Relaxed structures: OsTi on amorphous HfSiO4

The learned potential PET-MAD made the oxide and the electrode by melting and quenching. DFT then relaxed the atoms toward forces of 0.1 eV/Å.

A periodic stack of oxide and electrode (Hf19O76Os38Si19Ti38), relaxed in r2SCAN:
190
Lattice="10.5 0 0 0 10.5 0 0 0 26.9344" pbc="T T T"
O 7.286 1.918 0.28
Si 0.009 1.358 0.426
O 6.128 8.869 0.404
O 1.48 0.665 0.651
O 2.344 8.605 0.739
O 4.384 6.168 1.008
Si 7.461 8.041 0.96
Hf 6.062 0.488 1.072
Hf 0.287 7.788 1.226
O 8.93 8.754 1.174
O 6.397 4.479 1.291
O 0.888 5.951 1.547
O 4.122 0.499 1.745
O 9.609 1.284 1.757
Si 4.966 4.977 1.918
Hf 7.686 3.183 2.019
O 9.379 4.209 1.964
O 3.931 3.732 2.131
O 7.031 7.399 2.382
Hf 2.446 9.959 2.396
O 7.305 10.302 2.382
O 6.034 1.955 2.559
Si 10.392 5.251 2.642
O 0.5 9.313 2.619
O 9.508 6.678 2.873
Hf 9.136 10.193 3.085
Hf 4.204 2.103 3.178
O 5.254 5.606 3.368
O 3.141 8.492 3.482
Si 8.097 7.179 3.571
O 2.697 0.769 3.896
O 7.445 3.646 3.933
O 0.557 4.807 4.017
O 8.463 8.584 4.252
O 7.529 6.218 4.681
O 3.26 4.923 4.908
Si 4.672 5.654 4.858
O 9.269 0.375 4.964
Si 3.258 8.179 5.064
O 4.266 2.042 5.238
Si 7.327 4.676 5.152
O 4.556 7.216 5.329
Si 3.084 0.913 5.666
O 5.747 4.722 5.739
Hf 1.468 5.371 5.733
O 1.969 7.418 5.698
O 3.374 9.677 5.801
O 1.588 1.539 5.952
O 8.47 4.444 6.208
Ti 8.17 9.427 6.151
O 10.247 6.424 6.498
Hf 10.324 0.869 6.728
O 0.394 4.146 7.083
Ti 4.465 3.274 7.174
Si 9.492 5.143 7.306
O 9.179 2.248 7.434
Ti 0.524 7.901 7.6
Ti 3.434 9.673 7.906
Os 6.47 9.879 7.882
Os 2.402 1.409 8.083
Os 2.325 4.144 8.138
Os 9.214 9.553 8.323
Ti 7.789 1.541 8.534
Os 5.043 1.265 8.608
Ti 3.711 6.079 8.624
Ti 10.343 2.987 8.966
Ti 7.902 7.518 8.968
Os 6.205 3.805 9.221
Os 5.23 8.216 9.182
Os 8.362 5.021 9.339
Ti 0.993 10.232 9.477
Os 2.501 8.011 9.664
Os 10.39 7.35 9.869
Ti 3.842 3.389 10.02
Ti 5.831 6.065 10.337
Ti 6.953 9.871 10.438
Os 9.454 1.113 10.466
Ti 1.513 5.288 10.492
Ti 3.613 0.028 10.675
Os 1.664 2.224 10.742
Os 5.782 1.662 11
Ti 7.98 3.033 11.028
Os 9.305 9.051 11.243
Ti 8.455 5.946 11.65
Os 4.548 8.279 11.63
Os 3.628 5.713 11.814
Ti 1.795 8.209 12.143
Ti 0.811 0.473 12.325
Ti 10.456 3.48 12.276
Ti 5.656 3.955 12.272
Os 0.207 6.216 12.51
Ti 8.142 0.728 12.726
Ti 3.527 2.022 12.652
Os 6.232 6.282 12.911
Ti 7.037 8.552 12.942
Os 5.475 0.034 12.951
Os 8.052 3.942 13.418
Os 2.984 10.06 13.622
Os 9.623 8.937 13.663
Ti 2.024 5.208 13.88
Ti 4.091 7.396 14.042
Os 1.436 2.287 14.066
Os 4.077 3.845 14.307
Ti 8.784 6.562 14.398
Ti 6.212 2.067 14.502
Os 1.385 7.684 14.674
Ti 9.391 2.08 14.889
Os 10.206 4.451 14.978
Os 7.708 10.147 15.035
Ti 6.357 4.968 15.056
Ti 0.822 10.249 15.054
Os 5.1 9.801 15.375
Ti 3.413 1.464 15.69
Os 6.247 7.536 15.707
Os 3.691 6.031 16.18
Os 2.102 3.781 16.29
Os 7.668 3.252 16.428
Os 9.281 8.463 16.367
Ti 3.08 8.622 16.453
Os 8.542 6.027 16.646
Ti 0.934 6.245 16.55
Os 6.048 1.182 16.818
Os 0.699 1.568 16.83
Os 4.849 3.418 16.854
Ti 8.76 0.818 17.223
Os 0.691 9.585 17.325
Ti 10.011 3.741 17.353
Ti 7.117 8.951 17.514
Ti 6.051 5.632 17.558
Ti 3.239 4.845 18.264
O 6.764 5.772 19.331
O 7.05 8.446 19.507
Si 7.243 7.012 20.263
O 3.198 5.366 20.393
O 8.809 6.843 20.646
Hf 7.281 10.181 20.584
O 6.311 3.424 20.83
Hf 5.26 5.094 20.769
O 5.485 0.19 20.938
O 0.25 8.801 20.936
O 0.78 6.208 20.968
Si 10.188 7.328 21.277
O 6.163 6.783 21.432
O 8.021 1.356 21.513
Si 2.061 5.421 21.581
O 3.077 9.854 21.649
Si 4.31 0.326 22.027
O 0.974 1.343 22.041
Si 7.179 2.782 21.98
O 1.652 3.931 21.98
O 7.905 8.977 22.134
O 3.774 1.827 22.258
Hf 1.248 9.836 22.28
O 8.552 3.555 22.421
O 4.681 4.893 22.647
Hf 9.674 1.925 22.725
O 2.352 6.199 23.026
O 9.958 7.481 22.98
O 6.341 2.417 23.307
Hf 2.296 2.602 23.28
Si 8.393 8.085 23.38
O 4.87 10.324 23.504
O 10.073 10.46 23.468
O 7.707 6.711 23.818
O 1.617 8.89 24.062
O 0.19 2.873 24.188
Hf 4.094 5.298 24.403
O 8.353 1.315 24.532
Hf 1.119 6.876 24.57
O 2.667 0.86 24.715
O 2.967 3.763 24.704
O 8.425 9.022 24.758
Si 9.161 10.455 24.796
Si 4.213 0.281 24.894
Hf 6.741 2.503 25.236
O 5.777 4.271 25.284
O 0.156 5.269 25.285
O 5.406 6.778 25.344
Si 10.076 3.775 25.429
O 8.419 3.955 25.439
Hf 7.195 5.756 25.417
O 2.851 6.72 25.541
O 5.282 1.116 25.798
O 3.808 9.5 25.832
Hf 1.731 9.734 25.964
O 10.13 0.223 26.108
O 0.431 8.069 26.148
O 10.484 2.833 26.708
Hf 4.27 7.639 26.712
O 7.824 6.824 26.891

A periodic stack of oxide and electrode (Hf19O76Os38Si19Ti38), relaxed in r2SCAN:
190
Lattice="10.5 0 0 0 10.5 0 0 0 26.8202" pbc="T T T"
O 9.828 6.6 0.011
Hf 10.084 4.461 0.07
O 1.615 4.418 0.223
O 8.98 0.763 0.31
O 4.122 5.302 0.399
O 5.679 0.95 0.537
O 2.046 7.548 0.663
Hf 1.915 9.674 0.806
O 3.587 2.696 0.904
Si 3.007 4.215 0.979
Hf 5.964 9.544 1.143
O 7.627 8.599 1.226
O 10.162 2.806 1.502
Si 9.824 1.24 1.596
O 5.876 3.705 1.681
Hf 8.765 7.002 1.681
O 0.616 0.329 1.949
O 9.698 5.137 2.046
O 4.643 8.002 1.98
O 7.043 6.008 2.068
Hf 5.104 1.911 2.403
O 2.848 4.423 2.58
O 6.502 0.289 2.776
Si 6.564 4.664 2.823
O 2.442 9.248 2.853
O 8.975 1.209 2.987
O 9.854 7.791 3.112
Si 3.718 8.323 3.289
O 7.774 3.817 3.442
Hf 9.71 3.721 3.463
Si 7.784 0.41 3.81
O 1.287 2.532 3.829
Hf 1.651 0.476 3.854
Si 2.069 4.005 3.926
O 5.533 4.995 4.047
O 0.802 4.971 4.2
O 3.076 7.152 4.225
O 8.202 9.42 4.25
O 5.107 2.108 4.298
O 4.69 9.145 4.309
Si 9.641 8.675 4.443
O 0.278 9.809 4.646
O 7.622 1.339 5.079
O 3.158 4.09 5.09
O 2.93 0.317 5.32
Si 4.663 4.646 5.356
O 9.399 4.035 5.55
O 9.521 7.616 5.709
Si 4.109 9.803 5.678
Si 3.189 7.006 5.854
Hf 10.384 5.735 6.115
O 4.464 6.072 6.142
Hf 6.152 1.823 6.263
O 5.264 3.683 6.507
O 1.867 6.369 6.522
O 3.453 8.513 6.524
O 5.314 10.43 6.538
Ti 9.041 3.34 7.407
Ti 8.611 7.823 7.564
Ti 6.201 9.772 8.35
Ti 4.516 3.67 8.484
Ti 1.834 5.604 8.496
Os 7.289 2.032 8.678
Os 9.633 5.709 8.656
Ti 3.394 8.847 8.746
Os 8.501 10.186 8.672
Os 0.628 3.33 8.829
Ti 0.458 0.765 8.915
Os 2.98 1.524 9.46
Ti 7.186 5.237 9.507
Ti 0.185 7.851 9.745
Os 5.477 7.725 9.866
Ti 9.166 3.025 10.238
Os 2.722 6.951 10.248
Ti 7.862 8.083 10.25
Os 4.728 10.382 10.272
Os 5.379 2.416 10.384
Os 2.752 3.872 10.382
Os 4.857 5.319 10.359
Os 1.924 9.762 10.493
Ti 7.26 0.42 10.908
Os 9.817 9.923 11.004
Ti 0.641 5.051 11.071
Os 0.914 1.868 11.167
Os 8.731 5.785 11.405
Ti 3.736 8.593 11.973
Ti 3.274 1.224 12.077
Ti 7.037 3.642 12.116
Ti 6.291 6.443 12.211
Os 0.952 7.803 12.266
Os 6.245 9.177 12.346
Os 4.401 3.686 12.554
Ti 3.014 5.879 12.702
Ti 9.23 1.064 12.817
Os 9.749 3.591 12.808
Ti 8.886 8.294 12.799
Os 6.094 1.508 13.074
Os 1.159 10.296 13.076
Ti 1.575 3.007 13.496
Ti 0.192 5.957 13.88
Os 8.065 5.325 14.006
Ti 4.824 10.095 14.328
Os 4.58 7.355 14.384
Os 7 7.706 14.465
Ti 2.18 8.041 14.549
Os 7.641 10.33 14.518
Ti 5.409 4.836 14.622
Os 3.911 2.376 14.656
Os 7.955 2.845 14.658
Os 2.592 5.008 15
Ti 2.161 0.456 15.192
Os 10.103 1.331 15.15
Ti 10.273 9.212 15.271
Ti 10.15 3.87 15.711
Ti 6.055 1.73 15.876
Ti 8.689 6.599 16.112
Os 1.878 2.687 16.354
Os 0.723 6.593 16.413
Os 7.14 4.512 16.518
Ti 6.636 8.896 16.605
Os 4.136 9.377 16.582
Ti 3.762 6.641 16.664
Os 4.354 3.891 16.883
Os 1.709 9.05 16.966
Os 8.745 10.097 17.054
Os 8.366 2.159 17.199
Ti 3.802 1.371 17.416
Ti 1.859 4.665 17.648
Ti 0.3 1.01 17.704
Os 6.269 0.616 17.939
Ti 8.836 4.47 18.133
Ti 10.322 8.102 18.273
Ti 6.037 3.006 18.587
O 0.443 0.916 19.672
O 8.899 5.371 19.826
O 0.531 7.617 20.034
O 5.485 3.165 20.625
O 0.231 3.7 20.71
Si 0.6 0.224 21.066
Si 9.416 4.646 21.127
O 2.781 2.898 21.191
O 1.943 9.866 21.327
Si 4.32 2.372 21.413
O 4.356 0.789 21.585
Si 1.241 2.932 21.686
O 9.966 9.669 21.674
Hf 1.191 7.978 21.765
O 8.223 3.84 21.852
O 5.315 5.885 22.051
O 3.272 8.076 22.063
O 0.723 1.459 22.213
O 10.007 5.643 22.299
Hf 6.383 4.323 22.376
O 1.911 6.119 22.674
Hf 3.773 9.878 22.828
O 4.814 2.97 22.939
O 1.111 3.646 23.157
Si 0.703 5.229 23.336
Hf 3.914 6.591 23.252
O 7.272 10.265 23.284
Hf 9.048 9.26 23.418
O 0.209 8.083 23.712
O 5.16 8.239 23.816
O 2.255 10.344 23.906
O 7.866 7.766 24.151
O 6.529 4.678 24.294
O 3.703 4.896 24.323
O 4.931 0.523 24.443
Si 4.141 3.392 24.394
Si 6.521 0.279 24.601
O 9.72 0.321 24.559
Hf 1.199 1.365 24.579
O 2.922 2.375 24.673
Si 6.437 8.009 24.834
O 0.342 5.443 24.872
O 2.863 7.293 25.047
O 7.431 1.51 25.177
O 10.065 2.579 25.523
Si 8.978 1.373 25.624
O 5.092 3.033 25.656
Hf 0.818 7.414 25.661
O 6.574 9.467 25.684
O 5.905 6.902 25.946
Hf 3.946 1.199 26.345
Hf 6.235 4.686 26.265
O 1.9 0.831 26.369
O 0.457 9.178 26.362
O 8.07 4.315 26.625
Hf 3.843 7.286 26.784
O 3.951 9.446 26.775

A periodic stack of oxide and electrode (Hf19O76Os38Si19Ti38), relaxed in r2SCAN:
190
Lattice="10.5 0 0 0 10.5 0 0 0 26.402" pbc="T T T"
O 5.541 9.662 0.085
Hf 1.134 2.381 0.328
O 9.73 2.007 0.508
O 3.319 5.565 0.491
Hf 10.2 6.358 0.677
O 1.129 7.769 0.834
Si 2.048 9.095 0.831
O 8.03 9.795 0.948
O 5.472 7.239 1.271
Si 5.067 8.81 1.389
O 8.781 7.205 1.58
O 3.464 8.853 1.628
O 1.262 10.354 1.587
O 7.596 2.936 1.93
O 2.142 2.629 2.051
O 0.224 5.005 2.064
Hf 4.355 5.865 2.054
O 4.715 3.67 2.213
Si 6.317 3.561 2.682
Hf 8.132 8.744 2.685
O 5.935 9.301 2.666
Si 3.5 2.591 2.844
O 4.32 1.224 2.875
O 6.429 5.172 3.037
Si 0.558 10.371 3.106
O 9.957 9.212 3.217
O 10.288 1.276 3.385
O 3.213 6.47 3.501
Si 10.489 5.08 3.642
O 7.611 0.189 3.95
Hf 8.526 1.893 3.961
O 6.447 2.688 4.029
O 8.888 4.905 3.95
Hf 5.488 0.255 4.129
O 7.591 7.324 4.109
Si 7.506 5.755 4.238
O 0.634 6.448 4.231
O 1.738 10.172 4.192
O 3.273 3.216 4.334
O 0.696 3.865 4.477
Si 2.168 6.628 4.749
O 4.211 9.488 4.838
Si 2.097 3.819 5.301
Si 2.683 9.535 5.354
O 6.966 5.112 5.641
O 2.262 7.98 5.589
O 2.511 5.347 5.723
O 5.186 1.348 5.812
O 8.316 2.262 5.892
Hf 6.294 3.077 6.133
O 2.032 2.929 6.635
O 2.561 10.422 6.705
Hf 3.628 1.612 7.232
O 4.67 3.638 7.15
Ti 7.684 5.398 7.615
Ti 8.605 2.348 7.958
Ti 4.089 5.326 8.232
Ti 8.95 9.439 8.277
Ti 1.365 3.413 8.529
Ti 5.956 3.2 8.929
Os 9.673 4.547 9.031
Ti 1.44 9.988 8.969
Os 5.508 0.676 9.152
Os 3.11 7.875 9.216
Os 8.403 7.201 9.253
Os 0.351 7.558 9.357
Os 6.137 5.724 9.514
Os 7.952 0.656 9.714
Os 10.437 1.707 9.734
Ti 6.379 8.635 9.668
Os 2.815 1.632 9.796
Os 1.844 5.506 9.929
Ti 3.699 3.867 10.513
Ti 3.8 9.901 10.605
Ti 8.42 3.46 10.918
Ti 4.334 6.718 10.953
Ti 9.559 9.176 10.962
Ti 5.844 1.687 11.292
Os 9.736 5.725 11.361
Ti 1.708 7.894 11.395
Os 1.202 0.191 11.495
Ti 0.866 3.518 11.465
Os 7.225 7.229 11.63
Os 5.866 4.342 11.706
Os 9.435 1.431 12.253
Ti 3.171 1.954 12.514
Ti 5.492 8.774 12.626
Os 3.083 5.136 12.688
Os 9.32 7.553 13.206
Os 3.143 9.924 13.216
Os 7.375 2.473 13.337
Ti 7.702 5.203 13.3
Ti 0.7 5.862 13.448
Os 5.419 0.793 13.493
Os 5.303 6.356 13.514
Os 0.743 8.89 13.517
Ti 7.765 10.153 13.516
Os 0.941 1.035 13.889
Ti 9.985 3.374 14.122
Ti 3.022 7.555 14.103
Ti 5.103 3.737 14.234
Os 2.14 3.484 14.313
Os 7.278 7.84 14.545
Os 3.428 1.294 15.1
Os 8.96 1.342 15.216
Os 9.068 5.608 15.411
Ti 5.018 9.351 15.351
Ti 9.879 9.554 15.599
Os 7.487 3.613 15.706
Os 3.711 5.442 15.703
Os 2.107 9.667 15.828
Ti 5.986 1.533 15.86
Os 0.497 7.368 15.879
Ti 6.246 6.099 15.99
Ti 1.126 4.981 16.155
Ti 0.948 1.521 16.33
Os 7.244 9.922 16.324
Os 8.412 7.672 16.838
Os 3.822 7.78 16.81
Os 3.163 3.168 16.908
Os 9.908 3.373 16.962
Ti 3.606 0.49 17.416
Ti 5.509 3.949 17.397
Ti 8.187 1.74 17.545
Ti 1.505 8.302 17.886
Ti 8.825 5.446 17.959
Ti 5.956 8.47 18.005
Ti 3.306 5.711 18.196
Ti 1.446 3.246 18.61
Os 6.327 6.061 18.553
O 1.604 4.879 19.704
Si 0.948 6.556 19.694
O 0.451 8.325 19.686
O 9.828 6.006 19.83
O 5.975 9.651 20.011
O 3.268 0.198 20.139
O 8.676 9.671 20.241
O 1.874 2.493 20.582
O 0.606 0.149 20.721
Si 10.2 9.3 20.738
O 6.22 4.911 20.777
Si 4.494 9.805 20.824
Si 1.999 0.923 20.934
Hf 8.062 5.607 20.853
Si 7.315 9.107 20.869
O 4.055 8.279 20.974
O 7.288 7.522 21.209
O 1.52 6.644 21.395
O 8.691 3.832 21.644
Hf 1.534 4.396 21.68
O 3.444 5.009 21.73
O 4.735 0.083 22.217
O 10.033 8.553 22.169
O 8.246 1.197 22.373
Hf 5.215 4.359 22.354
O 7.027 9.523 22.426
Hf 3.532 7.096 22.465
O 2.227 0.873 22.609
O 0.095 2.425 22.604
O 6.04 2.616 22.618
Si 8.949 2.584 22.608
O 0.108 5.294 22.887
O 5.275 6.238 23.089
O 2.189 8.659 23.082
O 7.835 6.042 23.239
Hf 6.444 0.855 23.254
Hf 0.645 7.325 23.273
O 2.207 3.393 23.431
Hf 6.645 7.723 23.4
Si 1.385 2.001 23.508
O 4.702 8.49 23.797
O 2.379 6.278 24.001
Hf 3.399 9.967 24.06
O 8.635 3.089 24.179
Hf 9.163 5.106 24.292
O 4.589 3.991 24.421
O 4.637 1.169 24.54
O 1.196 1.369 24.937
O 10.124 6.79 24.983
O 7.37 8.515 25.03
O 7.348 0.67 25.151
Hf 2.756 4.721 25.212
Si 4.677 2.605 25.345
O 2.51 9.572 25.755
O 0.924 4.191 25.86
Si 7.14 9.787 26.03
O 3.236 2.777 26.076
O 6.025 2.774 26.19
O 8.672 4.736 26.21
Hf 8.076 2.769 26.254

A periodic stack of oxide and electrode (Hf19O76Os38Si19Ti38), relaxed in r2SCAN:
190
Lattice="10.5 0 0 0 10.5 0 0 0 26.5377" pbc="T T T"
O 8.997 2.566 0.232
Si 5.981 7.422 0.188
Si 10.489 2.005 0.287
O 3.691 3.647 0.376
O 3.042 0.087 0.452
O 10.393 0.353 0.479
O 9.891 7.129 0.531
O 6.427 3.119 0.738
Hf 4.89 1.912 0.774
O 1.606 5.029 1.066
Si 7.937 3.37 1.154
O 8.38 4.891 1.229
Hf 1.015 6.869 1.541
O 0.636 2.5 1.726
O 3.32 6.753 1.685
O 9.038 9.107 1.699
O 6.287 7.662 1.763
O 1.264 9.156 1.876
Hf 8.257 6.757 1.968
Si 2.789 10 1.988
Si 10.305 10.049 1.951
O 6.091 0.811 2.174
Hf 2.515 3.538 2.177
O 4.089 9.136 2.217
O 3.626 1.959 2.267
O 8.13 2.489 2.655
O 10.02 6.542 3.009
O 10.166 0.492 3.223
O 3.715 4.704 3.252
Si 3.489 6.294 3.277
Si 6.84 1.587 3.363
O 7.24 5.611 3.412
Hf 5.556 8.699 3.446
O 2.456 0.167 3.457
Hf 10.123 2.545 3.568
O 1.114 3.971 3.782
O 1.944 6.599 3.806
O 7.603 8.201 3.814
O 4.592 7.132 4.084
O 6.015 2.656 4.212
O 7.518 0.538 4.445
O 9.192 4.192 4.539
Hf 0.345 5.639 4.666
O 4.746 10.014 4.739
Si 3.349 0.297 4.836
Si 7.845 5.129 4.773
O 0.534 1.884 5.191
Si 8.418 8.111 5.191
O 9.9 8.727 5.243
O 3.567 1.84 5.356
O 8.652 6.473 5.475
Hf 0.213 10.467 5.841
O 6.9 4.498 5.949
O 2.281 10.152 5.93
Hf 5.306 3.017 6.043
Si 7.474 0.253 6.079
Hf 1.957 3.087 6.187
O 7.454 9.047 6.247
O 3.705 4.194 6.373
O 0.738 4.805 6.453
O 8.946 0.749 6.589
O 6.246 1.156 6.659
Ti 7.363 4.919 7.903
Ti 2.145 10.484 7.938
Ti 3.548 4.556 8.323
Ti 0.092 4.468 8.368
Ti 7.207 8.121 8.449
Ti 9.494 1.347 8.582
Os 1.684 2.36 8.623
Ti 5.864 1.094 8.681
Os 4.955 6.725 9.185
Ti 9.965 8.8 9.187
Os 8.949 6.431 9.305
Os 5.645 3.77 9.37
Os 8.318 3.413 9.616
Ti 2.639 7.79 9.786
Os 7.741 10.119 9.817
Os 3.714 0.165 9.944
Os 1.76 5.218 10.113
Ti 1.246 0.232 10.432
Ti 3.463 2.62 10.526
Ti 6.851 5.811 10.559
Ti 5.285 8.876 10.586
Os 0.314 2.703 10.761
Os 6.07 1.608 11.03
Ti 4.091 5.375 11.132
Ti 8.849 1.395 11.524
Os 9.613 4.919 11.472
Ti 8.082 7.945 11.451
Ti 0.432 7.019 11.598
Os 9.976 9.468 11.642
Os 7.113 3.827 12.018
Os 2.337 9.032 11.952
Ti 1.701 3.968 12.52
Os 7.052 10.033 12.451
Ti 4.194 0.524 12.621
Os 4.624 3.398 12.775
Ti 0.942 1.122 12.983
Os 5.657 6.047 13.012
Os 5.051 8.481 13.06
Ti 2.819 7.005 13.241
Ti 6.847 1.794 13.497
Os 9.338 3.231 13.463
Ti 8.555 6.034 13.604
Os 8.973 0.106 14.038
Os 0.63 5.617 14.065
Ti 0.378 8.575 14.15
Os 2.878 1.889 14.414
Os 7.586 8.235 14.414
Os 2.929 9.524 14.594
Ti 6.543 4.309 14.746
Ti 3.497 4.635 14.724
Ti 5.676 10.02 15.026
Ti 0.775 3.019 15.294
Os 0.742 0.368 15.361
Os 5.256 2.222 15.393
Ti 5.116 7.085 15.368
Ti 8.462 1.869 15.793
Os 9.165 4.559 15.83
Os 2.15 7.188 15.771
Os 9.857 7.083 15.903
Ti 8.69 9.398 16.31
Os 7.375 6.412 16.467
Os 1.193 4.981 16.734
Os 3.127 0.806 16.806
Os 3.041 3.461 16.95
Os 5.168 4.863 16.87
Os 4.025 8.905 16.957
Os 6.5 0.454 17.087
Ti 1.231 9.025 17.183
Os 7.223 3.504 17.26
Os 0.046 1.08 17.648
Ti 3.504 6.415 17.693
Ti 6.234 8.342 17.711
Ti 9.695 3.55 17.935
Ti 4.995 2.265 18.183
Ti 8.136 1.087 18.593
Ti 1.83 2.462 18.789
O 0.436 8.555 19.245
Si 10.392 10.207 19.52
O 8.746 9.957 20.014
O 5.018 2.733 20.204
O 7.11 1.173 20.453
O 0.826 5.954 20.504
Si 0.627 7.578 20.603
O 2.116 3.142 20.737
O 0.536 0.096 20.966
Si 6.381 2.496 21.062
O 6.45 9.138 21.204
Si 7.639 10.26 21.166
O 7.413 3.679 21.366
O 1.875 8.203 21.412
O 9.752 7.774 21.456
O 3.329 0.552 21.875
Hf 3.67 2.439 21.892
Hf 1.443 4.727 21.934
O 3.452 5.039 22.081
Hf 1.769 9.997 22.318
O 4.891 7.32 22.424
O 5.692 2.119 22.525
O 7.983 0.152 22.67
Si 6.023 8.474 22.657
O 0.375 3.429 23.061
Si 4.422 5.901 23.051
Hf 7.4 4.147 23.303
Hf 9.259 7.247 23.256
O 7.356 7.833 23.287
O 1.045 6.408 23.419
O 8.846 5.376 23.539
O 2.754 2.847 23.636
O 5.648 5.025 23.559
O 5.39 9.651 23.63
O 1.095 0.792 23.711
Si 1.209 2.375 23.985
O 2.509 8.773 24.099
Hf 6.83 0.83 24.198
O 7.601 2.601 24.422
O 3.454 6.254 24.381
Si 2.025 7.219 24.42
O 10.058 8.483 24.568
Hf 3.952 9.841 25.238
O 5.049 1.021 25.435
O 0.873 2.517 25.596
O 7.753 10.331 25.574
O 1.914 7.083 26.035
O 4.949 8.497 26.103
Hf 8.963 8.915 26.13
O 7.529 7.503 26.238
Hf 3.445 5.594 26.505
O 5.364 5.969 26.471

A periodic stack of oxide and electrode (Hf19O76Os38Si19Ti38), relaxed in r2SCAN:
190
Lattice="10.5 0 0 0 10.5 0 0 0 26.7138" pbc="T T T"
Hf 7.462 6.242 0.03
O 4.528 7.987 0.506
O 9.999 2.729 0.561
O 9.387 10.256 0.767
Si 5.615 3.581 1.185
O 4.123 4.337 1.23
O 6.689 4.802 1.38
Si 1.895 9.67 1.529
Hf 0.826 6.424 1.738
O 1.269 0.624 1.829
Hf 7.974 9.178 1.848
O 2.975 6.378 1.906
O 7.799 7.068 1.851
Hf 10 1.45 1.98
O 6.07 9.544 2.022
O 0.911 8.436 2.078
Si 4.72 8.654 2.057
O 3.344 9.49 2.225
O 5.765 2.425 2.267
O 1.614 4.422 2.408
O 9.709 5.328 2.355
Si 3.167 4.848 2.471
O 8.071 0.974 2.604
O 4.959 7.524 3.185
Si 7.004 2.033 3.277
Hf 7.811 5.447 3.295
O 7.75 3.462 3.477
O 8.987 8.821 3.518
O 0.108 2.454 3.725
O 3.885 4.452 3.84
O 0.893 6.564 3.874
Hf 0.24 4.532 4.08
Hf 0.219 8.457 4.334
O 1.179 10.137 4.288
O 6.347 1.427 4.591
O 9.115 5.254 4.93
O 6.662 6.102 4.871
Hf 1.451 1.427 4.968
O 3.318 1.667 5.113
Hf 5.002 7.335 5.174
O 4.147 9.202 5.17
O 1.748 4.069 5.361
Si 3.288 4.614 5.397
O 3.479 6.198 5.639
Hf 5.143 1.912 6.046
O 0.019 8.659 6.348
O 4.256 3.808 6.404
Ti 7.765 5.095 6.454
O 0.659 0.833 6.713
Si 3.988 9.448 6.758
O 4.952 8.173 7.187
O 4.557 0.381 7.295
O 2.432 9.216 7.279
Si 0.801 9.782 7.423
Os 7.221 2.721 7.729
Ti 9.198 8.012 7.988
Ti 5.329 4.282 8.12
Ti 9.598 1.399 8.189
Os 7.875 5.893 8.632
Ti 6.219 7.938 8.682
Os 7.758 10.132 8.762
Ti 5.681 1.101 8.995
Ti 1.981 7.819 9.109
Ti 0.673 5.009 9.41
Os 10.384 9.767 9.51
Os 3.151 5.573 9.763
Ti 7.161 3.378 10.015
Os 9.718 3.102 10.181
Os 5.726 5.901 10.22
Os 10.225 7.08 10.166
Ti 1.077 1.325 10.375
Os 4.472 3.286 10.357
Os 5.914 9.533 10.735
Os 4.011 7.925 10.77
Ti 8.309 8.528 10.832
Ti 8.467 0.913 10.906
Ti 3.811 0.357 11.057
Os 2.044 3.565 11.226
Os 1.772 9.18 11.239
Ti 8.229 5.643 11.314
Os 6.162 1.607 11.852
Ti 1.416 6.72 12.029
Ti 3.723 5.471 12.187
Os 5.965 4.373 12.356
Os 10.334 4.769 12.37
Os 0.139 2.161 12.549
Os 10.169 10.046 12.513
Os 8.215 3.268 12.552
Ti 6.077 7.273 12.678
Ti 4 2.663 12.897
Os 7.351 9.649 12.896
Os 9.203 7.344 13.003
Ti 2.188 0.54 13.069
Os 3.491 8.465 13.195
Ti 5.122 10.496 13.768
Ti 8.341 1.253 13.903
Os 1.862 3.666 13.924
Ti 8.019 5.398 14.206
Ti 1.207 8.616 14.299
Os 2.996 6.311 14.4
Os 5.971 2.455 14.46
Os 9.732 3.36 14.727
Ti 5.046 4.877 14.79
Ti 0.529 5.693 14.83
Os 7.104 7.858 14.911
Ti 9.171 9.348 14.888
Ti 0.649 1.05 15.016
Os 3.255 2.272 15.494
Ti 4.701 8.135 15.58
Os 2.98 10.062 15.565
Os 7.124 10.493 15.764
Os 9.727 7.366 16.245
Ti 7.473 2.944 16.31
Ti 5.076 0.918 16.635
Os 2.146 7.466 16.597
Os 9.304 1.034 16.698
Ti 0.782 3.254 16.747
Os 2.626 4.774 16.659
Os 6.878 5.886 16.67
Os 9.183 4.855 16.887
Os 5.062 3.604 16.972
Ti 7.636 8.379 17.306
Os 1.767 0.942 17.519
Ti 0.204 9.477 17.506
Ti 4.525 6.069 17.649
Ti 3.088 9.25 17.9
Ti 0.697 6.081 18.015
Ti 3.09 2.793 18.386
Ti 9.102 3.047 18.491
Hf 7.243 5.921 19.277
O 8.245 7.742 19.27
O 5.171 6.157 19.461
O 10.226 9.56 19.664
Hf 0.826 0.96 20.061
O 8.308 4.335 20.113
Si 9.497 8.226 20.231
O 0.15 7.009 20.302
O 9.827 2.339 20.423
O 2.395 2.441 20.375
Si 9.425 3.759 21.156
O 0.302 4.61 21.183
O 2.504 6.193 21.202
O 4.415 3.904 21.286
Hf 4.459 5.835 21.282
O 6.71 6.624 21.346
Si 0.909 6.087 21.475
O 4.351 1.242 21.62
Si 3.48 2.594 21.579
O 8.812 8.296 21.697
O 1.324 0.247 21.918
O 6.341 9.225 21.992
Si 7.274 7.912 22.159
O 7.092 1.729 22.546
O 8.79 3.732 22.647
Hf 5.638 0.427 22.829
O 2.761 2.898 23.023
O 0.58 6.417 23.015
O 4.873 6.196 23.186
Si 7.551 2.973 23.442
Si 1.498 10.445 23.481
O 6.374 4.087 23.795
O 7.411 7.612 23.797
O 3.072 10.269 23.929
O 0.855 8.984 23.977
Si 5.265 5.135 24.291
O 5.18 1.59 24.36
O 0.598 0.839 24.541
Si 2.6 3.429 24.529
O 5.69 9.426 24.623
O 8.356 9.939 24.699
O 8.29 2.575 24.825
O 1.113 3.985 24.76
O 3.73 4.657 24.846
Hf 1.038 7.136 24.781
Si 7.192 8.835 24.861
O 3.076 7.463 25.073
Hf 9.818 3.543 25.541
Hf 3.81 9.407 25.561
Hf 10.117 9.855 25.587
O 3.048 2.389 25.677
O 5.664 5.861 25.735
Si 4.579 1.803 25.809
O 8.944 5.247 25.974
O 10.144 7.869 25.965
O 5.591 2.925 26.45
O 7.343 8.247 26.387
O 4.435 0.447 26.646
O 1.579 6.035 26.558
Hf 3.63 6.254 26.582
O 1.954 9.481 26.618
